Relaxed surfaces of Cu2HgSnTe4 (Pnma)

Miller indices refer to the conventional cell with roughly a = 15.1 Å, b = 8.8 Å, c = 7.2 Å. A slab's termination, or an adsorbate's site, needn't be the most stable one. Unless it was free, the lattice is the bulk crystal's, which may come from another functional.

A (110) slab (16 Cu, 8 Hg, 8 Sn and 32 Te atoms), relaxed in r2SCAN+rVV10:
64
Lattice="7.1929 0 0 0 17.467 0 0 0 27.2818" pbc="T T F"
Sn 2.264 4.364 6.796
Te 5.826 17.118 7.111
Te 5.099 4.473 7.215
Te 4.979 8.449 7.194
Te 5.337 13.055 7.215
Hg 0.733 13.6 7.82
Cu 0.872 0.12 8.043
Cu 2.642 8.656 7.99
Hg 4.872 1.888 8.364
Te 1.274 6.607 8.384
Cu 5.897 6.476 8.548
Sn 5.937 10.633 8.566
Te 1.562 10.837 8.598
Cu 4.99 15.221 8.599
Te 2.396 15.609 8.557
Te 2.007 2.217 8.747
Hg 2.513 6.762 10.85
Te 5.33 6.58 11.034
Cu 2.342 10.944 11.013
Te 5.594 15.373 11.066
Sn 1.217 15.464 11.128
Te 5.841 1.969 11.159
Cu 1.178 2.293 11.152
Te 4.899 10.614 11.166
Te 2.283 0.279 12.316
Te 1.332 8.944 12.268
Sn 4.77 4.193 12.44
Cu 5.979 8.634 12.406
Hg 6.078 12.841 12.389
Te 1.719 12.994 12.425
Cu 4.839 17.426 12.376
Te 1.965 4.327 12.46
Te 5.228 8.74 14.822
Sn 2.423 8.874 14.842
Te 5.474 0.073 14.857
Hg 1.115 0.226 14.893
Cu 1.214 4.434 14.875
Cu 2.353 13.108 14.906
Te 5.861 4.124 15.014
Te 4.91 12.788 14.966
Te 2.294 2.453 16.115
Cu 6.015 10.774 16.13
Te 1.352 11.098 16.123
Te 1.863 6.488 16.248
Sn 5.976 15.07 16.154
Te 1.599 15.162 16.215
Cu 4.851 2.123 16.269
Hg 4.68 6.306 16.432
Te 5.186 10.85 18.534
Te 5.631 2.23 18.683
Sn 1.256 2.435 18.716
Cu 1.296 6.591 18.734
Te 4.797 14.925 18.725
Cu 2.203 15.313 18.683
Te 5.919 6.46 18.897
Hg 2.321 11.179 18.918
Cu 6.321 12.947 19.238
Cu 4.551 4.412 19.292
Hg 6.46 16.934 19.462
Te 1.856 0.013 20.067
Te 2.214 4.618 20.088
Te 2.094 8.595 20.067
Te 1.367 13.417 20.171
Sn 4.929 8.703 20.486

A (102) slab (24 Cu, 12 Hg, 12 Sn and 48 Te atoms), relaxed in r2SCAN+rVV10:
96
Lattice="8.7663 0 0 0 31.0601 0 0 0 24.9486" pbc="T T F"
Te 2.192 25.984 7.403
Sn 2.192 0.304 7.633
Te 6.575 25.984 7.584
Hg 6.575 22.38 7.677
Sn 2.192 23.068 7.804
Cu 4.386 27.189 7.887
Cu 8.764 27.189 7.887
Te 5.18 12.09 8.32
Te 7.969 12.09 8.32
Te 6.575 16.028 8.358
Te 0.164 29.547 8.702
Te 4.219 29.547 8.702
Cu 4.599 14.477 8.824
Cu 8.55 14.477 8.824
Hg 6.575 -0.003 8.868
Te 2.192 15.381 8.919
Te 0.013 19.82 9.132
Te 4.37 19.82 9.132
Te 6.575 2.602 9.583
Te 0.026 5.872 9.646
Te 4.357 5.872 9.646
Hg 2.192 18.151 9.886
Te 2.192 1.869 10.024
Sn 6.575 18.339 10
Hg 2.192 26.087 10.226
Cu 0.148 3.395 10.306
Cu 4.235 3.395 10.306
Sn 6.575 25.614 10.323
Cu 4.487 10.973 10.513
Cu 8.663 10.973 10.513
Te 2.192 23.113 10.607
Sn 2.192 7.007 10.95
Te 2.192 9.874 10.867
Hg 6.575 14.693 10.936
Cu 0.066 21.68 10.882
Cu 4.317 21.68 10.882
Te 6.575 22.889 10.901
Hg 6.575 6.647 11.217
Te 6.575 9.652 11.237
Cu 0.053 29.383 11.273
Cu 4.33 29.383 11.273
Sn 2.192 14.661 11.653
Te 4.455 26.852 11.724
Te 8.694 26.852 11.724
Te 4.483 13.057 12.025
Te 8.666 13.057 12.025
Te 6.575 30.14 12.289
Te 2.192 30.307 12.338
Te 6.575 17.116 12.611
Te 2.192 17.283 12.659
Te 0.1 3.306 12.923
Te 4.283 3.306 12.923
Te 0.072 20.572 13.225
Te 4.311 20.572 13.225
Sn 6.575 1.702 13.295
Te 2.192 6.711 13.712
Hg 2.192 9.716 13.731
Cu 4.436 18.04 13.676
Cu 8.713 18.04 13.676
Hg 2.192 1.67 14.012
Sn 6.575 9.356 13.999
Te 2.192 24.534 14.048
Te 6.575 6.489 14.082
Cu 4.449 25.743 14.066
Cu 8.7 25.743 14.066
Te 6.575 24.311 14.342
Cu 0.104 5.39 14.436
Cu 4.28 5.39 14.436
Cu 4.531 12.967 14.643
Cu 8.618 12.967 14.643
Sn 2.192 21.809 14.625
Hg 6.575 21.336 14.723
Te 6.575 14.494 14.925
Sn 2.192 29.084 14.949
Hg 6.575 29.272 15.063
Te 4.409 10.491 15.302
Te 8.74 10.491 15.302
Te 2.192 13.761 15.366
Te 4.397 27.603 15.817
Te 8.753 27.603 15.817
Te 6.575 0.982 16.029
Cu 0.216 1.886 16.124
Cu 4.167 1.886 16.124
Hg 2.192 16.366 16.08
Te 4.547 17.876 16.247
Te 8.602 17.876 16.247
Te 2.192 0.335 16.591
Te 0.797 4.273 16.628
Te 3.586 4.273 16.628
Cu 0.003 20.234 17.062
Cu 4.381 20.234 17.062
Sn 6.575 24.355 17.144
Sn 6.575 16.059 17.316
Hg 2.192 25.043 17.271
Te 2.192 21.439 17.365
Te 6.575 21.439 17.545

A (102) slab (24 Cu, 12 Hg, 12 Sn and 48 Te atoms), relaxed in r2SCAN+rVV10:
96
Lattice="8.7663 0 0 0 31.0601 0 0 0 24.9486" pbc="T T F"
Te 2.192 26.037 7.433
Hg 6.575 22.425 7.584
Te 6.575 26.062 7.628
Sn 2.192 0.329 7.661
Sn 2.192 23.11 7.757
Cu 0.007 27.23 7.926
Cu 4.376 27.23 7.926
Te 5.178 12.062 8.298
Te 7.972 12.062 8.298
Te 6.575 15.996 8.317
Cu 4.595 14.451 8.786
Cu 8.555 14.451 8.786
Te 2.192 15.379 8.843
Te 0.171 29.58 8.763
Te 4.212 29.58 8.763
Hg 6.575 0.007 8.881
Te 0.012 19.803 9.076
Te 4.371 19.803 9.076
Te 6.575 2.633 9.524
Te 0.024 5.866 9.657
Te 4.359 5.866 9.657
Hg 2.192 18.16 9.864
Sn 6.575 18.325 9.929
Te 2.192 1.891 10.048
Cu 0.122 3.386 10.328
Cu 4.261 3.386 10.328
Hg 2.192 26.08 10.268
Sn 6.575 25.624 10.359
Cu 4.487 10.971 10.506
Cu 8.662 10.971 10.506
Te 2.192 23.106 10.554
Cu 0.063 21.673 10.82
Cu 4.32 21.673 10.82
Sn 2.192 7.004 10.95
Te 2.192 9.877 10.862
Hg 6.575 14.685 10.911
Te 6.575 22.891 10.853
Hg 6.575 6.644 11.224
Te 6.575 9.659 11.237
Cu 0.054 29.373 11.333
Cu 4.329 29.373 11.333
Sn 2.192 14.664 11.56
Te 4.453 26.845 11.771
Te 8.697 26.845 11.771
Te 4.472 13.065 12.008
Te 8.677 13.065 12.008
Te 6.575 30.158 12.327
Te 2.192 30.281 12.407
Te 6.575 17.142 12.541
Te 2.192 17.265 12.622
Te 0.089 3.298 12.941
Te 4.294 3.298 12.941
Te 0.07 20.579 13.177
Te 4.313 20.579 13.177
Sn 6.575 1.699 13.388
Cu 4.437 18.05 13.616
Cu 8.712 18.05 13.616
Te 2.192 6.704 13.711
Hg 2.192 9.719 13.724
Hg 2.192 1.678 14.037
Sn 6.575 9.359 13.999
Te 6.575 6.486 14.086
Te 2.192 24.533 14.096
Cu 4.446 25.75 14.128
Cu 8.703 25.75 14.128
Cu 0.104 5.392 14.443
Cu 4.279 5.392 14.443
Te 6.575 24.317 14.394
Cu 4.505 12.977 14.62
Cu 8.645 12.977 14.62
Sn 2.192 21.799 14.59
Hg 6.575 21.343 14.681
Te 6.575 14.472 14.9
Sn 2.192 29.098 15.019
Hg 6.575 29.263 15.085
Te 4.407 10.497 15.292
Te 8.742 10.497 15.292
Te 2.192 13.73 15.424
Te 4.396 27.62 15.873
Te 8.754 27.62 15.873
Te 6.575 0.983 16.106
Hg 2.192 16.356 16.067
Cu 0.211 1.912 16.163
Cu 4.172 1.912 16.163
Te 4.554 17.843 16.186
Te 8.595 17.843 16.186
Te 2.192 0.367 16.632
Te 0.795 4.301 16.65
Te 3.589 4.301 16.65
Cu 4.39 20.193 17.023
Cu 8.759 20.193 17.023
Sn 6.575 24.313 17.191
Sn 6.575 16.034 17.287
Te 2.192 21.361 17.321
Hg 2.192 24.998 17.365
Te 6.575 21.386 17.516

A (212) slab (32 Cu, 16 Hg, 16 Sn and 64 Te atoms), relaxed in r2SCAN+rVV10 with the first 48 atoms held:
128
Lattice="16.7328 0 0 -3.092 18.6967 0 0 0 27.0339" pbc="T T F"
Te -0.413 6.203 11.202
Sn 12.314 8.58 11.224
Sn 1.3 4.032 11.564
Cu 8.262 6.343 11.605
Te 3.487 8.74 11.656
Te 10.226 18.148 11.817
Cu -1.089 11.243 11.994
Cu 4.181 11.162 11.995
Te 6.752 11.245 12.024
Te 13.072 11.16 11.965
Te 9.599 4.257 12.172
Te -0.395 13.665 12.333
Cu 11.563 16.062 12.384
Sn 1.792 18.373 12.425
Te 16.32 2.149 12.704
Hg 12.51 4.453 12.702
Sn 7.51 13.825 12.765
Te 3.505 16.202 12.787
Hg -1.878 18.555 12.916
Cu 8.262 2.305 13.1
Te 10.283 13.997 13.23
Te 3.432 4.671 13.289
Cu -1.089 7.061 13.543
Cu 4.181 7.124 13.491
Te 13.072 7.105 13.466
Te 6.752 7.08 13.567
Te -0.34 9.514 13.745
Te 9.542 0.188 13.804
Cu 11.563 11.88 13.933
Hg 1.878 14.326 14.118
Te 13.228 16.68 14.247
Sn 12.314 0.36 14.269
Hg 7.315 9.732 14.332
Te 3.505 12.036 14.33
Sn -1.792 14.508 14.609
Cu 5.17 16.819 14.65
Te 3.487 0.52 14.701
Te 10.226 9.928 14.862
Cu 4.181 2.942 15.04
Te 13.072 2.94 15.01
Cu 15.644 3.023 15.039
Te 6.752 3.025 15.069
Te 6.507 14.734 15.217
Te -0.395 5.445 15.378
Cu 11.563 7.842 15.429
Sn 1.792 10.153 15.47
Sn 7.51 5.605 15.81
Te 3.505 7.982 15.832
Te 14.055 12.301 7.348
Te 10.034 4.714 7.396
Te 2.87 7.258 7.606
Sn 1.458 11.98 8.063
Te -0.587 14.038 8.096
Te 6.605 9.727 8.183
Sn 13.778 16.968 8.182
Te 9.732 12.127 8.418
Cu 2.673 5.009 8.475
Cu 14.445 10.138 8.52
Te 15.83 0.837 8.606
Te 13.259 7.894 8.712
Te 3.067 16.919 8.665
Te 9.856 0.674 8.843
Hg 9.984 6.862 8.934
Hg 4.945 11.588 9.135
Cu 7.494 0.09 9.447
Sn 4.945 7.825 9.429
Cu 1.396 0.483 9.525
Te 2.679 2.798 9.462
Hg 12.203 12.622 9.553
Cu 8.148 13.494 9.648
Sn 10.559 3.248 9.68
Te 6.652 5.672 9.661
Cu 14.219 5.838 9.833
Hg 1.225 7.978 9.776
Te -0.146 10.361 9.798
Cu 8.265 10.759 9.971
Te 13.349 3.503 10.202
Te 3.052 13.002 10.349
Cu -1.29 15.016 10.363
Te 12.911 15.312 10.369
Cu 4.037 15.44 10.384
Te 6.646 15.258 10.516
Te -0.332 17.462 10.716
Cu 14.735 1.351 10.85
Te 9.49 8.584 10.946
Hg 4.989 3.931 11.063
Hg 7.348 18.031 11.224
Te 6.61 1.572 11.302
Te 13.215 12.613 15.732
Hg 9.384 14.851 15.81
Hg 14.835 10.254 15.971
Te 10.335 5.601 16.088
Cu 5.09 12.834 16.183
Te 0.332 15.42 16.318
Te 10.087 17.624 16.518
Te 0.04 1.182 16.685
Cu 12.695 17.442 16.65
Te 3.822 17.57 16.665
Cu 1.29 17.865 16.671
Te 6.476 10.682 16.832
Cu 11.559 3.426 17.063
Te 3.238 3.824 17.236
Cu 5.606 8.347 17.201
Hg 1.867 6.207 17.258
Cu 11.676 0.691 17.386
Te 13.173 8.513 17.373
Sn 9.266 10.937 17.354
Hg 7.622 1.563 17.481
Cu 1.696 13.702 17.509
Sn 14.88 6.36 17.605
Te 0.413 11.387 17.572
Cu 12.331 14.095 17.587
Hg 14.88 2.597 17.898
Hg 9.841 7.323 18.1
Te 9.969 13.511 18.191
Te 6.566 6.291 18.322
Te 3.995 13.348 18.428
Te 13.666 15.963 18.369
Cu 5.38 4.047 18.514
Te 10.092 2.058 18.616
Cu 0.419 9.176 18.559
Te 3.679 0.147 18.938
Te 13.22 4.458 18.851
Sn 2.954 15.913 18.851
Sn 1.634 2.205 18.971
Te 0.222 6.927 19.428
Te 9.791 9.471 19.638
Te 5.77 1.884 19.686
